Relaxed structures from a DFT study of EtSH adsorbed on bare cubic TaN(100), distorted

They can include metastable forms and reference structures, such as a clean host or a free molecule. Learned potentials proposed many of the starting structures, and made any amorphous part.

A slab (2 C, 6 H, 48 N, 1 S and 48 Ta atoms), relaxed in r2SCAN+rVV10 with the first 32 atoms held:
105
Lattice="12.4087 0 0 0 12.4087 0 0 0 26" pbc="T T F"
N 0 0 5
N 3.102 0 5
N 6.204 0 5
N 9.306 0 5
Ta 1.551 1.551 5
Ta 4.653 1.551 5
Ta 7.755 1.551 5
Ta 10.858 1.551 5
N 0 3.102 5
N 3.102 3.102 5
N 6.204 3.102 5
N 9.306 3.102 5
Ta 1.551 4.653 5
Ta 4.653 4.653 5
Ta 7.755 4.653 5
Ta 10.858 4.653 5
N 0 6.204 5
N 3.102 6.204 5
N 6.204 6.204 5
N 9.306 6.204 5
Ta 1.551 7.755 5
Ta 4.653 7.755 5
Ta 7.755 7.755 5
Ta 10.858 7.755 5
N 0 9.306 5
N 3.102 9.306 5
N 6.204 9.306 5
N 9.306 9.306 5
Ta 1.551 10.858 5
Ta 4.653 10.858 5
Ta 7.755 10.858 5
Ta 10.858 10.858 5
N 4.592 1.376 7.11
N 10.837 1.379 7.132
N 7.768 1.724 7.144
N 1.57 1.754 7.098
Ta 9.446 3.113 7.121
N 1.544 4.45 7.063
N 7.754 4.48 7.142
N 4.615 4.835 7.096
N 10.862 4.829 7.138
Ta 9.166 6.194 7.115
N 4.603 7.563 7.106
N 10.843 7.591 7.149
N 1.615 7.934 7.104
N 7.773 7.924 7.14
Ta 9.455 9.318 7.111
N 1.607 10.674 7.104
N 7.761 10.687 7.144
N 10.85 11.034 7.147
N 4.6 11.05 7.103
Ta 9.158 12.407 7.116
Ta 0.14 0.003 7.205
Ta 2.884 0.016 7.153
Ta 6.283 0.003 7.226
Ta 3.296 3.116 7.17
Ta 6.048 3.098 7.188
Ta 0.155 6.206 7.216
Ta 2.886 6.174 7.174
Ta 6.291 6.203 7.232
Ta 3.326 9.305 7.159
Ta 6.058 9.307 7.187
Ta 12.329 9.311 7.225
Ta 12.296 3.108 7.267
Ta 7.621 1.436 9.242
Ta 4.776 1.467 9.228
Ta 1.442 1.556 9.208
Ta 10.946 1.646 9.231
Ta 10.962 4.545 9.237
Ta 4.794 4.724 9.225
Ta 7.64 4.765 9.238
Ta 7.633 7.644 9.238
Ta 4.773 7.674 9.223
Ta 1.422 7.863 9.225
Ta 10.985 7.88 9.246
Ta 10.979 10.746 9.245
Ta 1.427 10.788 9.225
Ta 4.766 10.943 9.223
Ta 7.623 10.974 9.243
N 3.144 3.089 9.348
Ta 1.485 4.65 9.273
N 9.311 9.309 9.346
N 9.3 3.105 9.361
N 3.093 6.236 9.367
N 9.296 6.211 9.352
N 3.135 9.312 9.356
N 3.062 12.398 9.384
N 9.291 12.405 9.356
N 6.232 3.098 9.545
N 12.351 6.228 9.529
N 6.234 9.309 9.54
N 12.361 12.405 9.575
N 0.034 3.077 9.751
N 6.188 6.203 9.91
N 0.017 9.318 9.942
N 6.181 12.406 9.936
H 2.426 2.588 11.912
S 1.746 4.878 11.868
H 3.083 5.105 11.893
H 0.781 2.841 12.512
C 1.809 3.197 12.581
C 2.331 3.192 14.003
H 3.357 3.562 14.048
H 2.325 2.171 14.39
H 1.714 3.811 14.655

A slab (2 C, 6 H, 48 N, 1 S and 48 Ta atoms), relaxed in r2SCAN+rVV10 with the first 32 atoms held:
105
Lattice="12.4087 0 0 0 12.4087 0 0 0 26" pbc="T T F"
N 0 0 5
N 3.102 0 5
N 6.204 0 5
N 9.306 0 5
Ta 1.551 1.551 5
Ta 4.653 1.551 5
Ta 7.755 1.551 5
Ta 10.858 1.551 5
N 0 3.102 5
N 3.102 3.102 5
N 6.204 3.102 5
N 9.306 3.102 5
Ta 1.551 4.653 5
Ta 4.653 4.653 5
Ta 7.755 4.653 5
Ta 10.858 4.653 5
N 0 6.204 5
N 3.102 6.204 5
N 6.204 6.204 5
N 9.306 6.204 5
Ta 1.551 7.755 5
Ta 4.653 7.755 5
Ta 7.755 7.755 5
Ta 10.858 7.755 5
N 0 9.306 5
N 3.102 9.306 5
N 6.204 9.306 5
N 9.306 9.306 5
Ta 1.551 10.858 5
Ta 4.653 10.858 5
Ta 7.755 10.858 5
Ta 10.858 10.858 5
N 4.594 1.379 7.112
N 10.838 1.373 7.131
N 7.766 1.723 7.144
N 1.563 1.756 7.101
Ta 9.447 3.106 7.121
N 1.537 4.45 7.064
N 7.76 4.479 7.143
N 4.615 4.832 7.096
N 10.854 4.829 7.134
Ta 9.159 6.2 7.113
N 4.602 7.563 7.101
N 10.842 7.591 7.148
N 1.619 7.931 7.101
N 7.772 7.929 7.141
Ta 9.456 9.318 7.113
N 1.609 10.674 7.104
N 7.76 10.687 7.144
N 10.851 11.033 7.145
N 4.601 11.051 7.104
Ta 9.155 12.407 7.116
Ta 0.139 0.001 7.208
Ta 2.888 0.018 7.15
Ta 6.282 0.004 7.227
Ta 3.289 3.115 7.17
Ta 6.048 3.099 7.191
Ta 0.153 6.205 7.222
Ta 2.889 6.171 7.176
Ta 6.292 6.204 7.224
Ta 3.327 9.306 7.16
Ta 6.059 9.308 7.188
Ta 12.331 9.309 7.222
Ta 12.289 3.105 7.27
Ta 7.622 1.435 9.243
Ta 1.452 1.529 9.215
Ta 4.773 1.469 9.229
Ta 10.946 1.639 9.227
Ta 10.954 4.544 9.23
Ta 4.792 4.734 9.218
Ta 7.631 4.769 9.242
Ta 7.629 7.643 9.24
Ta 4.777 7.673 9.219
Ta 1.417 7.859 9.222
Ta 10.982 7.878 9.245
Ta 10.978 10.749 9.244
Ta 1.426 10.79 9.225
Ta 4.763 10.945 9.224
Ta 7.622 10.974 9.244
N 3.143 3.091 9.347
Ta 1.493 4.671 9.271
N 9.293 6.209 9.349
N 9.31 9.308 9.346
N 9.3 3.103 9.359
N 3.094 6.236 9.376
N 3.133 9.309 9.355
N 3.062 12.393 9.392
N 9.291 12.403 9.357
N 6.231 3.099 9.542
N 12.346 6.227 9.535
N 6.233 9.31 9.542
N 12.361 12.401 9.588
N 0.049 3.074 9.707
N 6.187 6.207 9.934
N 0.016 9.315 9.941
N 6.181 12.407 9.936
H 3.932 4.711 11.83
S 1.52 4.675 11.901
H 3.133 7.12 11.893
H 1.595 3.332 12.033
C 3.188 5.064 12.554
C 3.315 6.551 12.809
H 4.327 6.781 13.147
H 3.308 4.488 13.472
H 2.607 6.886 13.568

A slab (2 C, 6 H, 48 N, 1 S and 48 Ta atoms), relaxed in r2SCAN+rVV10 with the first 32 atoms held:
105
Lattice="12.4087 0 0 0 12.4087 0 0 0 26" pbc="T T F"
N 0 0 5
N 3.102 0 5
N 6.204 0 5
N 9.306 0 5
Ta 1.551 1.551 5
Ta 4.653 1.551 5
Ta 7.755 1.551 5
Ta 10.858 1.551 5
N 0 3.102 5
N 3.102 3.102 5
N 6.204 3.102 5
N 9.306 3.102 5
Ta 1.551 4.653 5
Ta 4.653 4.653 5
Ta 7.755 4.653 5
Ta 10.858 4.653 5
N 0 6.204 5
N 3.102 6.204 5
N 6.204 6.204 5
N 9.306 6.204 5
Ta 1.551 7.755 5
Ta 4.653 7.755 5
Ta 7.755 7.755 5
Ta 10.858 7.755 5
N 0 9.306 5
N 3.102 9.306 5
N 6.204 9.306 5
N 9.306 9.306 5
Ta 1.551 10.858 5
Ta 4.653 10.858 5
Ta 7.755 10.858 5
Ta 10.858 10.858 5
Ta 9.159 -0.001 7.116
N 4.593 1.375 7.109
N 10.838 1.379 7.133
N 7.768 1.724 7.144
N 1.572 1.753 7.097
Ta 9.446 3.112 7.121
N 1.546 4.45 7.065
N 7.755 4.48 7.142
N 4.614 4.835 7.096
N 10.861 4.828 7.14
Ta 9.166 6.195 7.115
N 4.604 7.564 7.106
N 10.844 7.59 7.149
N 1.615 7.934 7.104
N 7.772 7.924 7.141
Ta 9.455 9.317 7.111
N 1.606 10.674 7.104
N 7.762 10.687 7.144
N 10.85 11.034 7.147
N 4.601 11.05 7.103
Ta 0.141 0.003 7.205
Ta 2.885 0.015 7.153
Ta 6.284 0.003 7.226
Ta 3.298 3.115 7.17
Ta 6.049 3.098 7.188
Ta 0.155 6.205 7.216
Ta 2.886 6.175 7.172
Ta 6.291 6.204 7.232
Ta 3.326 9.305 7.159
Ta 6.059 9.307 7.187
Ta 12.329 9.31 7.225
Ta 12.298 3.109 7.266
Ta 7.622 1.436 9.242
Ta 4.778 1.466 9.227
Ta 1.441 1.558 9.208
Ta 10.948 1.647 9.232
Ta 10.965 4.544 9.238
Ta 4.795 4.725 9.224
Ta 7.641 4.765 9.238
Ta 7.634 7.644 9.238
Ta 4.774 7.675 9.223
Ta 1.423 7.862 9.225
Ta 10.986 7.879 9.246
Ta 10.98 10.745 9.245
Ta 1.427 10.788 9.225
Ta 4.766 10.943 9.223
Ta 7.624 10.974 9.243
N 3.145 3.089 9.345
Ta 1.485 4.646 9.274
N 9.312 9.308 9.346
N 9.302 3.106 9.36
N 3.093 6.236 9.363
N 9.297 6.211 9.351
N 3.136 9.311 9.356
N 3.063 12.398 9.384
N 9.292 12.405 9.356
N 6.233 3.098 9.544
N 12.352 6.227 9.53
N 6.235 9.309 9.541
N 12.362 12.404 9.574
N 0.034 3.075 9.762
N 6.189 6.204 9.911
N 0.018 9.317 9.941
N 6.182 12.405 9.936
H 2.536 2.605 11.844
S 1.764 4.866 11.872
H 3.086 5.175 11.869
H 0.937 2.788 12.584
C 1.953 3.186 12.565
C 2.597 3.198 13.937
H 3.61 3.601 13.89
H 2.66 2.177 14.319
H 2.021 3.796 14.643

A slab (2 C, 6 H, 48 N, 1 S and 48 Ta atoms), relaxed in r2SCAN+rVV10 with the first 32 atoms held:
105
Lattice="12.4087 0 0 0 12.4087 0 0 0 26" pbc="T T F"
N 0 0 5
N 3.102 0 5
N 6.204 0 5
N 9.306 0 5
Ta 1.551 1.551 5
Ta 4.653 1.551 5
Ta 7.755 1.551 5
Ta 10.858 1.551 5
N 0 3.102 5
N 3.102 3.102 5
N 6.204 3.102 5
N 9.306 3.102 5
Ta 1.551 4.653 5
Ta 4.653 4.653 5
Ta 7.755 4.653 5
Ta 10.858 4.653 5
N 0 6.204 5
N 3.102 6.204 5
N 6.204 6.204 5
N 9.306 6.204 5
Ta 1.551 7.755 5
Ta 4.653 7.755 5
Ta 7.755 7.755 5
Ta 10.858 7.755 5
N 0 9.306 5
N 3.102 9.306 5
N 6.204 9.306 5
N 9.306 9.306 5
Ta 1.551 10.858 5
Ta 4.653 10.858 5
Ta 7.755 10.858 5
Ta 10.858 10.858 5
N 4.663 1.347 7.113
N 10.88 1.365 7.145
N 1.599 1.72 7.108
N 7.727 1.728 7.061
Ta 3.293 3.086 7.144
Ta 9.47 3.058 7.12
N 1.616 4.472 7.108
N 7.782 4.459 7.113
N 4.623 4.849 7.117
Ta 9.136 6.196 7.14
N 4.64 7.563 7.138
N 10.851 7.558 7.137
N 1.594 7.932 7.104
N 7.81 7.928 7.115
Ta 3.312 9.304 7.115
Ta 9.505 9.306 7.121
N 1.61 10.673 7.107
N 7.828 10.696 7.101
N 4.645 11.041 7.139
N 10.848 11.047 7.133
Ta 9.15 0.038 7.168
Ta 6.075 3.097 7.238
Ta 12.335 3.1 7.219
N 10.822 4.808 7.158
Ta 0.136 6.185 7.201
Ta 2.909 6.206 7.156
Ta 6.332 6.206 7.225
Ta 6.132 9.306 7.206
Ta 12.331 9.304 7.217
Ta 0.151 12.406 7.205
Ta 2.924 12.405 7.156
Ta 6.356 12.402 7.259
Ta 1.467 1.622 9.223
Ta 4.741 1.631 9.215
Ta 1.452 4.575 9.223
Ta 4.743 4.605 9.214
Ta 7.666 4.737 9.206
Ta 1.448 7.804 9.214
Ta 4.787 7.84 9.243
Ta 7.649 7.792 9.227
Ta 10.98 7.852 9.235
Ta 1.453 10.799 9.216
Ta 4.787 10.757 9.246
Ta 7.651 10.789 9.212
Ta 10.988 10.754 9.236
Ta 7.724 1.496 9.268
Ta 11.033 1.657 9.256
Ta 11.012 4.527 9.258
N 3.083 6.206 9.327
N 9.291 6.215 9.342
N 3.094 12.401 9.325
N 9.332 12.374 9.333
N 3.134 3.11 9.446
N 9.345 3.108 9.355
N 3.133 9.298 9.396
N 9.326 9.299 9.399
N 6.267 3.125 9.613
N 6.159 6.218 9.647
N 12.382 6.197 9.558
N 6.148 12.385 9.585
N 12.4 12.403 9.564
N 0.044 3.096 9.95
N 0.038 9.3 9.866
N 6.234 9.303 9.913
H 8.836 11.736 11.796
S 7.9 1.525 11.867
H 9.21 1.875 11.953
H 7.125 11.759 12.273
C 8.103 12.214 12.452
C 8.507 12.136 13.91
H 9.479 0.196 14.073
H 8.584 11.09 14.212
H 7.776 0.218 14.552

A slab (2 C, 6 H, 48 N, 1 S and 48 Ta atoms), relaxed in rev-vdW-DF2 with the first 32 atoms held:
105
Lattice="12.4534 0 0 0 12.4534 0 0 0 26.0936" pbc="T T F"
N 0 0 5.018
N 3.113 0 5.018
N 6.226 0 5.018
N 9.339 0 5.018
Ta 1.557 1.557 5.018
Ta 4.67 1.557 5.018
Ta 7.783 1.557 5.018
Ta 10.897 1.557 5.018
N 0 3.113 5.018
N 3.113 3.113 5.018
N 6.226 3.113 5.018
N 9.339 3.113 5.018
Ta 1.557 4.67 5.018
Ta 4.67 4.67 5.018
Ta 7.783 4.67 5.018
Ta 10.897 4.67 5.018
N 0 6.226 5.018
N 3.113 6.226 5.018
N 6.226 6.226 5.018
N 9.339 6.226 5.018
Ta 1.557 7.783 5.018
Ta 4.67 7.783 5.018
Ta 7.783 7.783 5.018
Ta 10.897 7.783 5.018
N 0 9.339 5.018
N 3.113 9.339 5.018
N 6.226 9.339 5.018
N 9.339 9.339 5.018
Ta 1.557 10.897 5.018
Ta 4.67 10.897 5.018
Ta 7.783 10.897 5.018
Ta 10.897 10.897 5.018
N 1.569 1.728 7.149
N 7.81 1.735 7.148
N 1.54 4.498 7.101
N 7.81 7.956 7.15
N 7.8 10.724 7.149
Ta 6.349 0.008 7.238
Ta 9.163 0.002 7.175
N 4.645 1.392 7.171
N 10.871 1.376 7.154
Ta 3.26 3.131 7.17
Ta 9.508 3.119 7.18
N 7.801 4.494 7.15
N 4.665 4.843 7.16
N 10.895 4.852 7.152
Ta 2.954 6.21 7.184
Ta 6.352 6.226 7.239
Ta 9.17 6.223 7.173
N 4.654 7.608 7.163
N 10.88 7.604 7.161
N 1.58 7.953 7.156
Ta 3.271 9.342 7.168
Ta 9.509 9.343 7.168
N 1.57 10.722 7.161
N 4.663 11.072 7.162
N 10.877 11.076 7.159
Ta 2.957 12.449 7.164
Ta 6.122 3.112 7.258
Ta 12.33 3.117 7.265
Ta 0.133 6.224 7.267
Ta 6.123 9.338 7.254
Ta 12.338 9.338 7.253
Ta 0.11 12.451 7.255
Ta 1.467 1.482 9.257
Ta 4.774 1.639 9.285
Ta 7.707 1.575 9.263
Ta 10.968 1.58 9.271
Ta 4.795 4.589 9.288
Ta 7.716 4.646 9.262
Ta 10.964 4.611 9.267
Ta 1.506 4.719 9.316
Ta 1.473 7.783 9.262
Ta 7.698 7.802 9.262
Ta 10.977 7.843 9.27
Ta 4.762 7.859 9.276
Ta 4.761 10.822 9.274
Ta 1.471 10.931 9.27
Ta 7.701 10.878 9.263
Ta 10.979 10.861 9.273
N 3.126 3.104 9.414
N 9.318 6.231 9.402
N 3.138 6.251 9.389
N 3.118 9.345 9.443
N 3.108 12.448 9.408
N 9.316 12.448 9.415
N 9.359 3.105 9.477
N 9.355 9.345 9.457
N 6.2 0 9.618
N 0.034 3.091 9.643
N 6.211 6.227 9.614
N 12.386 6.245 9.607
N 0.032 9.348 9.719
N 12.408 12.446 9.703
N 6.272 3.11 9.796
N 6.261 9.343 9.776
S 1.776 4.935 11.901
H 3.15 5.017 11.888
H 2.293 2.587 11.991
H 0.636 2.964 12.528
C 1.692 3.251 12.634
C 2.158 3.226 14.079
H 3.213 3.523 14.164
H 2.062 2.205 14.479
H 1.558 3.899 14.707

A slab (2 C, 6 H, 48 N, 1 S and 48 Ta atoms), relaxed in vdW-DF2 with the first 32 atoms held:
105
Lattice="12.7711 0 0 0 12.7711 0 0 0 26.7592" pbc="T T F"
N 0 0 5.146
N 3.193 0 5.146
N 6.385 0 5.146
N 9.578 0 5.146
Ta 1.596 1.596 5.146
Ta 4.789 1.596 5.146
Ta 7.981 1.596 5.146
Ta 11.175 1.596 5.146
N 0 3.193 5.146
N 3.193 3.193 5.146
N 6.385 3.193 5.146
N 9.578 3.193 5.146
Ta 1.596 4.789 5.146
Ta 4.789 4.789 5.146
Ta 7.981 4.789 5.146
Ta 11.175 4.789 5.146
N 0 6.385 5.146
N 3.193 6.385 5.146
N 6.385 6.385 5.146
N 9.578 6.385 5.146
Ta 1.596 7.981 5.146
Ta 4.789 7.981 5.146
Ta 7.981 7.981 5.146
Ta 11.175 7.981 5.146
N 0 9.578 5.146
N 3.193 9.578 5.146
N 6.385 9.578 5.146
N 9.578 9.578 5.146
Ta 1.596 11.175 5.146
Ta 4.789 11.175 5.146
Ta 7.981 11.175 5.146
Ta 11.175 11.175 5.146
N 4.723 1.39 7.327
N 11.106 1.492 7.34
N 1.66 1.799 7.321
Ta 9.651 3.329 7.333
N 1.626 4.6 7.29
N 4.741 4.954 7.317
Ta 9.515 6.25 7.334
N 4.723 7.773 7.328
N 1.657 8.178 7.329
Ta 9.649 9.706 7.331
N 1.645 11.005 7.327
N 4.736 11.34 7.329
Ta 9.498 12.642 7.33
Ta 0.18 0.034 7.407
Ta 2.95 0.011 7.377
N 8.036 1.697 7.354
Ta 3.429 3.181 7.388
Ta 6.2 3.158 7.403
N 7.886 4.632 7.372
N 11.274 4.945 7.388
Ta 0.19 6.407 7.428
Ta 2.948 6.381 7.391
N 11.126 7.887 7.358
N 8.033 8.075 7.354
Ta 6.199 9.546 7.402
Ta 3.432 9.561 7.378
N 7.885 11.009 7.386
N 11.261 11.338 7.379
Ta 12.725 3.212 7.51
Ta 6.431 6.371 7.513
Ta 12.719 9.6 7.51
Ta 6.431 12.754 7.51
Ta 7.833 1.429 9.542
Ta 1.43 1.74 9.545
Ta 11.306 1.757 9.533
Ta 7.842 7.825 9.542
Ta 11.311 8.149 9.546
Ta 1.435 8.151 9.55
Ta 1.448 11.096 9.548
Ta 4.938 1.462 9.552
N 3.213 3.18 9.596
N 9.615 3.209 9.604
Ta 1.497 4.741 9.601
Ta 11.338 4.654 9.584
Ta 4.968 4.87 9.555
Ta 7.867 4.921 9.563
N 3.201 6.383 9.588
N 9.555 6.398 9.6
Ta 4.942 7.838 9.553
N 3.198 9.585 9.589
N 9.598 9.588 9.603
Ta 11.308 11.049 9.57
Ta 4.93 11.27 9.55
Ta 7.835 11.3 9.573
N 3.182 12.758 9.588
N 9.541 12.761 9.602
N 12.728 0.027 9.788
N 6.43 3.166 9.79
N 12.713 6.434 9.781
N 6.415 9.552 9.789
N 12.754 3.168 10.302
N 6.382 6.364 10.287
N 0.007 9.608 10.299
N 6.366 12.753 10.297
S 1.809 5.101 12.288
H 3.141 5.379 12.295
H 2.602 2.815 12.488
H 0.935 3.023 13.047
C 1.946 3.427 13.11
C 2.446 3.523 14.554
H 3.452 3.943 14.598
H 2.479 2.521 14.99
H 1.786 4.141 15.164

A slab (48 N and 48 Ta atoms), relaxed in rev-vdW-DF2 with the first 32 atoms held:
96
Lattice="12.4534 0 0 0 12.4534 0 0 0 26.0936" pbc="T T F"
N 0 0 5.018
N 3.113 0 5.018
N 6.226 0 5.018
N 9.339 0 5.018
Ta 1.557 1.557 5.018
Ta 4.67 1.557 5.018
Ta 7.783 1.557 5.018
Ta 10.897 1.557 5.018
N 0 3.113 5.018
N 3.113 3.113 5.018
N 6.226 3.113 5.018
N 9.339 3.113 5.018
Ta 1.557 4.67 5.018
Ta 4.67 4.67 5.018
Ta 7.783 4.67 5.018
Ta 10.897 4.67 5.018
N 0 6.226 5.018
N 3.113 6.226 5.018
N 6.226 6.226 5.018
N 9.339 6.226 5.018
Ta 1.557 7.783 5.018
Ta 4.67 7.783 5.018
Ta 7.783 7.783 5.018
Ta 10.897 7.783 5.018
N 0 9.339 5.018
N 3.113 9.339 5.018
N 6.226 9.339 5.018
N 9.339 9.339 5.018
Ta 1.557 10.897 5.018
Ta 4.67 10.897 5.018
Ta 7.783 10.897 5.018
Ta 10.897 10.897 5.018
Ta 2.961 0 7.164
Ta 6.35 0.001 7.246
Ta 9.164 0 7.173
N 4.657 1.386 7.162
N 10.874 1.378 7.152
N 1.568 1.73 7.162
N 7.804 1.737 7.152
Ta 3.265 3.115 7.164
Ta 9.516 3.114 7.173
Ta 12.327 3.113 7.246
N 1.567 4.498 7.162
N 7.804 4.491 7.152
N 4.659 4.842 7.162
N 10.876 4.85 7.152
Ta 2.962 6.227 7.163
Ta 6.352 6.227 7.247
Ta 9.165 6.227 7.173
N 4.659 7.611 7.161
N 10.876 7.604 7.152
N 1.569 7.956 7.162
N 7.805 7.963 7.152
Ta 3.266 9.34 7.164
Ta 9.517 9.34 7.173
Ta 12.329 9.34 7.246
N 1.569 10.725 7.161
N 7.804 10.717 7.152
N 4.658 11.069 7.161
N 10.875 11.076 7.152
Ta 0.107 0 7.259
Ta 6.118 3.114 7.26
Ta 0.108 6.227 7.259
Ta 6.119 9.34 7.259
Ta 1.467 1.49 9.271
Ta 7.702 1.546 9.264
Ta 4.761 1.622 9.271
Ta 10.982 1.563 9.265
Ta 4.761 4.606 9.271
Ta 1.467 4.738 9.271
Ta 7.702 4.681 9.265
Ta 10.981 4.664 9.264
Ta 1.466 7.719 9.271
Ta 4.76 7.849 9.27
Ta 7.7 7.774 9.265
Ta 10.981 7.791 9.265
Ta 4.761 10.834 9.271
Ta 7.7 10.907 9.265
Ta 10.98 10.891 9.265
Ta 1.467 10.963 9.271
N 3.111 0 9.418
N 9.318 0 9.432
N 3.117 3.114 9.417
N 9.363 3.114 9.428
N 3.111 6.228 9.418
N 9.319 6.228 9.431
N 3.117 9.341 9.418
N 9.363 9.341 9.428
N 6.192 0.001 9.65
N 0.036 3.114 9.643
N 6.192 6.227 9.648
N 0.035 9.341 9.646
N 12.413 0 9.741
N 6.271 3.114 9.734
N 12.412 6.228 9.738
N 6.27 9.341 9.736
